Relaxed structures: amorphous As22In18Se60

A learned potential made each cell by melting and quenching, and DFT then relaxed it at 0 K.

A cell of the glass, with its volume free (As22In18Se60), relaxed in r2SCAN+rVV10:
100
Lattice="14.1303 0 0 0 14.1303 0 0 0 14.1303" pbc="T T T"
In 13.126 9.704 0.007
Se 11.116 4.103 0.148
In 3.066 0.622 0.801
Se 1.249 8.863 1.106
As 8.864 1.343 1.188
Se 6.776 4.054 1.199
Se 12.892 12.082 1.245
Se 4.023 6.805 1.299
Se 7.803 8.239 1.537
Se 5.067 10.933 1.503
In 2.438 11.062 1.47
Se 11.105 0.93 1.708
Se 3.071 3.365 1.872
Se 5.368 0.816 2.32
Se 11.592 8.706 2.298
As 1.309 5.08 2.415
In 7.664 6.008 2.813
Se 8.952 11.657 2.781
Se 1.853 13.245 2.893
As 5.237 3.084 2.978
Se 13.765 3.428 2.953
In 6.308 9.531 3.28
In 11.501 11.249 3.482
As 13.572 8.305 3.619
Se 10.062 5.456 3.823
As 8.89 13.78 3.881
As 3.817 12.921 4.306
Se 4.521 7.805 4.445
Se 13.984 10.591 4.411
Se 1.563 5.655 4.739
Se 5.905 5.889 4.719
Se 8.066 2.725 4.785
Se 11.199 13.861 4.78
As 10.137 7.632 5.019
Se 3.179 10.688 5.103
As 13.768 4.247 5.235
As 2.631 2.044 5.274
Se 7.361 9.83 5.586
Se 12.464 7.46 5.708
Se 7.549 13.258 5.818
As 6.503 1.36 5.978
Se 10.521 10.583 6.107
Se 4.184 3.621 6.313
Se 3.047 14.031 6.323
In 9.127 4.482 6.377
Se 0.593 2.394 6.505
As 5.633 8.526 6.638
In 13.041 10.247 6.944
As 4.721 10.862 6.939
Se 9.19 6.983 7.114
As 10.544 12.815 7.06
Se 1.438 9.338 7.689
Se 11.381 4.393 7.88
Se 12.821 12.756 7.999
As 2.798 4.606 8.06
As 7.082 1.713 8.423
Se 7.231 4.092 8.414
Se 4.021 6.622 8.537
As 12.254 2.255 8.704
Se 3.01 10.928 8.715
Se 0.179 6.282 8.838
Se 4.601 1.503 8.941
Se 10.085 1.343 9.155
Se 6.841 8.62 9.276
Se 12.258 9.055 9.253
As 9.088 9.403 9.679
Se 9.248 11.778 9.675
As 0.445 8.475 9.752
Se 5.42 12.488 9.758
In 9.486 3.866 9.921
Se 3.921 3.466 9.953
Se 1.488 0.457 10.373
In 11.837 11.536 10.5
In 5.37 10.147 10.802
Se 10.593 6.123 10.901
Se 12.868 2.93 11.016
In 13.384 5.478 11.114
In 3.756 6.653 11.153
In 3.914 13.934 11.24
Se 14.116 10.946 11.834
Se 11.815 13.952 11.837
In 1.933 2.546 12
Se 8.059 3.313 12.113
As 8.83 8.928 12.146
Se 3.419 9.077 12.17
Se 1.855 5.187 12.346
Se 6.104 6.339 12.427
In 0.276 13.497 12.544
Se 7.105 10.44 12.836
Se 4.422 1.798 12.859
Se 10.663 10.306 12.905
As 9.898 2.38 13.142
As 10.575 6.279 13.32
Se 12.926 6.886 13.385
Se 2.824 12.549 13.409
In 5.457 8.591 14.042
In 10.805 12.927 14.034
Se 0.616 1.518 14.127
As 4.794 5.041 14.082
Se 8.249 13.578 14.067

A cell of the glass, with its volume free (As22In18Se60), relaxed in r2SCAN+rVV10:
100
Lattice="14.079 0 0 0 14.079 0 0 0 14.079" pbc="T T T"
In 11.993 5.779 0.072
As 9.452 0.019 0.422
In 4.15 3.417 0.385
Se 9.953 3.925 0.358
In 6.2 6.719 0.495
In 8.1 10.183 0.486
Se 0.357 6.845 0.629
Se 13.091 10.304 0.591
Se 10.264 11.807 0.663
Se 3.931 12.741 0.686
In 1.514 11.488 1
Se 1.532 2.959 1.244
Se 3.743 5.991 1.346
Se 5.962 9.314 1.769
Se 11.128 7.443 1.944
As 13.31 8.398 2.143
Se 5.2 2.018 2.32
Se 7.286 12.922 2.508
Se 10.506 0.69 2.566
Se 0.617 13.566 2.593
In 2.811 1.155 2.894
In 4.76 11.51 2.914
Se 7.02 5.82 2.984
Se 12.977 3.862 3.249
As 1.201 4.372 3.184
Se 2.259 10.22 3.284
As 8.673 2.022 3.439
As 4.683 5.209 3.483
In 9.901 12.212 3.452
Se 8.968 9.692 3.742
Se 12.25 10.959 4.016
In 6.274 8.169 4.257
As 7.193 0.247 4.422
As 1.487 12.214 4.449
Se 3.629 13.351 4.643
Se 3.962 7.079 4.783
Se 2.088 2.869 4.932
Se 10.048 5.101 4.908
As 10.986 9.156 4.983
As 10.311 2.649 5.286
Se 5.47 10.498 5.345
Se 0.186 7.172 5.411
In 12.675 5.118 5.544
Se 12.328 0.142 5.574
Se 8.868 13.199 5.807
As 6.754 2.881 6.091
In 7.903 10.752 6.302
In 0.092 1.762 6.356
Se 7.948 7.925 6.414
In 12.665 11.941 6.765
Se 5.031 1.526 7.034
Se 6.396 5.015 7.02
Se 0.669 10.308 6.966
Se 10.557 10.284 7.144
Se 8.939 2.482 7.295
In 9.01 5.378 7.341
As 13.454 8.349 7.281
Se 1.811 0.124 7.497
Se 12.946 3.644 7.653
Se 3.605 8.152 8.014
In 6.174 8.18 8.309
As 4.603 11.699 8.467
Se 10.729 6.939 8.563
Se 6.855 10.703 8.886
Se 3.757 4.595 8.979
Se 12.489 13.251 9.23
As 4.567 2.208 9.331
Se 0.383 6.964 9.378
Se 3.303 9.977 9.489
As 0.891 13.502 9.574
Se 6.799 3.1 9.778
Se 8.062 13.823 9.903
As 1.515 4.647 10.085
As 12.294 5.864 10.056
Se 7.245 6.474 10.065
Se 13.64 10.061 10.416
Se 4.311 13.063 10.395
Se 0.532 1.595 10.583
Se 10.065 10.792 10.616
Se 10.031 2.83 10.667
As 12.231 11.766 11.214
As 7.958 1.655 11.334
In 4.89 5.737 11.321
As 7.497 8.463 11.535
As 8.873 12.533 11.767
Se 11.707 7.326 11.937
Se 2.283 5.585 12.086
Se 5.228 8.26 12.313
Se 3.779 1.655 12.441
In 3.461 11.578 12.378
Se 6.895 11.458 12.602
Se 1.023 12.82 12.622
Se 13.199 3.782 12.728
In 14.025 8.759 12.689
As 1.473 1.149 12.793
As 11.12 2.791 12.807
Se 6.304 4.433 13.117
Se 11.542 0.505 13.273
Se 2.471 9.391 13.418
Se 8.615 7.713 13.599

A cell of the glass, with its volume free (As22In18Se60), relaxed in r2SCAN+rVV10:
100
Lattice="14.2059 0 0 0 14.2059 0 0 0 14.2059" pbc="T T T"
Se 2.748 5.956 0.006
Se 6.669 6.4 0.061
In 13.402 2.444 0.215
As 4.603 7.512 0.435
Se 10.581 7.812 0.381
Se 13.596 14.017 0.634
In 3.519 3.341 0.699
In 10.651 5.166 0.696
Se 8.336 13.968 0.743
Se 13.394 5.138 0.939
Se 10.733 2.465 1.01
In 8.159 8.272 1.167
As 4.254 10.873 1.341
In 5.819 0.266 1.474
Se 2.002 11.794 1.541
Se 10.795 11.537 1.643
As 8.35 11.866 1.812
As 6.741 3.795 2.077
Se 3.242 1.032 2.254
Se 14.124 8.012 2.833
Se 4.572 4.589 2.9
As 3.359 9.028 2.871
Se 0.251 2.551 2.98
Se 5.4 12.138 3.008
Se 9.553 5.393 3.102
As 13.317 4.66 3.327
Se 6.861 1.817 3.538
As 1.195 6.107 3.522
As 10.709 7.434 3.524
Se 11.538 0.382 3.659
Se 5.393 8.118 3.698
Se 8.658 8.786 3.858
In 2.89 12.82 3.889
Se 12.456 11.034 4.527
Se 8.594 13.045 4.545
In 4.452 2.393 4.596
As 13.285 1.454 4.82
Se 2.494 10.208 4.866
In 9.923 10.858 5.096
Se 0.535 13.766 5.299
As 9.941 0.575 5.498
In 13.636 8.297 5.464
Se 2.067 3.043 5.665
Se 1.399 6.563 5.847
Se 11.356 7.032 5.787
Se 4.148 14.144 5.811
In 4.538 8.887 6.046
Se 13.418 10.593 6.651
As 2.037 0.926 6.771
As 6.656 5.195 6.885
Se 5.337 3.217 7.027
Se 5.984 10.724 7.123
Se 11.149 13.566 7.195
As 13.275 4.097 7.401
Se 4.683 6.631 7.449
Se 7.144 14.13 7.408
As 7.589 8.965 7.676
Se 9.558 10.351 7.67
Se 11.047 3.719 8.305
Se 0.04 2.181 8.476
As 12.881 7.532 8.514
Se 2.586 12.539 8.614
In 7.185 2.163 8.9
In 5.096 13.245 8.902
Se 7.654 4.77 9.03
In 8.855 12.857 9.006
In 11.8 1.191 9.059
Se 14.11 5.502 9.207
Se 10.749 7.164 9.522
Se 2.956 8.936 9.626
Se 13.427 13.175 9.935
In 5.171 7.546 9.991
Se 7.487 8.724 10.039
Se 13.683 9.183 10.059
Se 9.315 1.066 10.227
As 1.561 13.884 10.341
Se 10.615 11.517 10.448
Se 5.129 1.336 10.487
Se 6.661 12.106 10.735
In 11.682 4.952 10.79
Se 4.594 5.231 11.048
As 12.01 8.483 11.675
As 2.435 5.764 11.777
As 2.195 8.319 11.768
Se 12.32 2.427 11.863
As 6.522 14.193 12.014
Se 1.741 12.306 12.163
Se 13.173 6.519 12.411
Se 10.497 12.768 12.441
Se 9.472 4.625 12.459
Se 4.422 8.824 12.626
In 13.25 12.651 12.566
As 10.061 2.278 12.865
Se 1.736 2.415 13.197
Se 13.036 10.128 13.495
Se 4.771 13.354 13.461
As 10.593 10.524 13.718
Se 5.992 2.731 14.186
Se 7.486 10.483 14.185
In 2.065 14.114 14.178

A cell of the glass, with its volume free (As22In18Se60), relaxed in r2SCAN+rVV10:
100
Lattice="14.2413 0 0 0 14.2413 0 0 0 14.2413" pbc="T T T"
Se 8.811 3.101 0.035
Se 8.872 7.188 0.002
As 11.12 6.358 0.118
Se 3.115 2.862 0.621
Se 9.77 13.456 0.587
As 6.543 13.652 1.227
Se 12.534 1.959 1.347
As 6.871 3.255 1.304
As 5.91 8.184 1.64
As 2.211 5.693 1.812
Se 3.702 9.142 1.809
Se 5.297 5.887 1.932
Se 4.208 13.381 1.862
In 9.941 1.616 1.985
Se 14.211 4.924 2
Se 12.97 12.394 2.092
Se 7.389 11.723 2.326
As 10.555 12.239 2.537
Se 0.449 8.885 2.722
Se 7.053 1.282 2.787
Se 10.596 7.625 2.883
As 3.728 1.113 3.089
Se 10.663 4.05 3.272
In 13.057 6.853 3.333
As 2.471 7.779 3.322
In 12.931 0.456 3.512
Se 1.616 14.199 3.594
As 9.16 5.888 3.736
Se 6.716 8.437 3.903
Se 10.346 14.098 4.122
In 6.043 11.055 4.472
In 5.436 6.056 4.686
Se 3.482 11.136 4.882
Se 13.594 2.481 5.116
Se 6.84 3.798 5.127
Se 3.091 4.914 5.259
Se 4.625 0.477 5.368
Se 12.176 9.42 5.611
Se 13.498 5.973 5.793
In 11.462 4.003 5.885
Se 13.78 13.065 5.865
As 2.329 13.786 5.944
Se 9.758 6.257 6.09
In 4.593 2.966 6.277
Se 7.499 11.897 6.448
Se 9.725 2.134 6.509
As 11.967 11.421 6.85
Se 2.185 8.457 6.952
As 13.61 0.996 7.087
As 3.841 10.241 7.078
Se 5.918 7.057 7.166
Se 1.749 1.457 7.308
In 7.679 5.106 7.266
As 13.248 7.896 7.305
In 3.452 6.075 7.791
As 5.767 12.904 7.754
Se 6.878 0.75 8.111
Se 0.893 5.551 8.626
Se 2.514 11.59 8.631
Se 4.184 3.578 8.723
Se 11.387 7.239 8.723
Se 10.046 13.095 8.696
As 9.952 2.254 8.849
Se 11.954 3.64 8.836
As 10.616 9.513 8.927
Se 12.869 10.605 8.948
Se 8.209 3.952 9.53
In 2.062 9.201 9.542
Se 6.122 11.567 9.801
Se 14.22 14.207 9.901
In 5.993 2.174 10.212
Se 3.79 7.304 10.282
In 11.896 13.183 10.47
Se 8.19 7.924 10.629
In 8.396 12.674 10.607
Se 3.533 0.652 10.79
In 13.087 2.201 10.765
As 1.599 6.157 10.81
Se 0.194 8.236 11.084
As 10.184 9.064 11.37
In 5.202 13.173 11.773
Se 7.354 0.457 11.995
Se 11.086 1.046 12.023
Se 10.921 5.591 11.997
As 8.569 6.005 12.12
As 0.797 12.386 12.106
Se 0.271 3.705 12.235
Se 5.362 3.935 12.194
Se 9.417 11.079 12.406
Se 12.74 11.698 12.506
In 2.056 1.911 12.571
Se 3.448 9.937 12.612
Se 5.218 11.193 13.475
Se 0.882 14.098 13.794
As 5.22 2.346 13.883
Se 2.292 6.57 13.869
Se 1.641 10.765 13.92
In 0.402 8.317 14.033
In 12.35 14.031 14.065
Se 12.098 8.594 14.172

A cell of the glass, with its volume free (As22In18Se60), relaxed in r2SCAN+rVV10:
100
Lattice="14.3114 0 0 0 14.3114 0 0 0 14.3114" pbc="T T T"
Se 8.015 11.892 0.137
Se 12.189 1.521 0.308
In 4.617 3.108 0.252
Se 13.202 5.972 0.279
Se 1.919 8.552 0.369
In 11.53 3.936 0.587
Se 3.508 11.709 1.11
In 8.228 9.487 1.189
As 7.815 5.233 1.311
Se 12.916 9.687 1.409
Se 7.056 2.927 1.566
As 2.711 13.993 1.556
In 11.273 7.392 1.721
Se 3.412 4.722 1.813
Se 5.77 9.084 2.035
Se 0.633 2.094 2.347
As 5.554 11.45 2.315
Se 9.969 4.947 2.431
As 0.186 5.641 2.387
As 2.054 7.507 2.492
Se 11.014 12.927 2.949
Se 4.271 0.556 3.218
Se 6.85 6.175 3.257
Se 9.58 8.736 3.299
Se 1.131 12.9 3.327
In 2.816 2.911 3.634
In 11.532 10.501 3.57
Se 1.23 9.332 3.733
Se 12.76 6.418 3.813
As 14.073 0.5 3.888
As 9.744 1.466 4.091
In 6.56 3.768 4.172
Se 4.568 11.156 4.544
Se 7.692 13.003 4.5
Se 11.766 2.665 4.925
Se 1.211 4.739 4.966
As 9.957 13.467 5.053
Se 4.464 7.467 5.316
In 3.183 13.351 5.254
In 14.019 8.068 5.524
Se 8.22 2.336 5.683
Se 4.505 3.27 5.661
Se 1.083 1.006 5.907
Se 12.229 9.849 5.962
Se 7.935 9.512 6.253
As 10.585 4.101 6.381
In 2.955 9.442 6.355
In 6.362 11.821 6.529
As 0.306 3.208 6.665
In 3.105 5.65 6.737
Se 1.575 11.714 6.755
Se 7.702 5.783 7.129
Se 12.522 5.411 7.234
Se 4.803 13.896 7.362
Se 1.322 7.667 7.536
In 6.083 7.88 7.477
Se 11.448 0.609 7.831
As 10.964 7.059 8.119
As 6.16 4.299 8.199
Se 4.806 10.102 8.227
Se 1.947 3.67 8.267
As 9.141 9.83 8.291
As 10.523 2.631 8.557
Se 8.375 12.07 8.753
Se 12.523 11.454 8.913
In 2.995 12.519 8.87
Se 4.658 5.994 9.012
As 8.168 1.84 9.294
Se 12.722 7.891 9.51
Se 1.346 0.225 9.728
Se 9.789 5.629 9.721
In 10.593 13.259 9.676
Se 7.838 8.578 9.959
Se 12.289 2.986 10.243
Se 7.146 3.638 10.387
As 11.587 9.789 10.44
Se 1.452 10.505 10.377
In 14.163 12.626 10.794
As 6.752 10.567 10.967
Se 8.795 0.587 11.188
Se 4.283 12.6 11.235
As 11.539 5.152 11.278
As 2.55 4.146 11.42
Se 4.278 8.286 11.714
Se 11.868 13.323 11.966
Se 1.587 6.299 12.056
In 2.434 0.484 12.193
Se 8.674 11.465 12.242
In 11.063 1.572 12.314
As 2.712 11.132 12.347
Se 4.755 4.558 12.36
Se 13.048 9.721 12.376
Se 9.913 4.201 12.775
Se 1.235 2.79 12.851
Se 5.928 9.463 12.957
Se 1.06 12.769 13.291
As 3.388 6.894 13.508
Se 4.517 0.655 13.832
Se 9.905 8.213 13.783
As 11.313 10.268 13.962
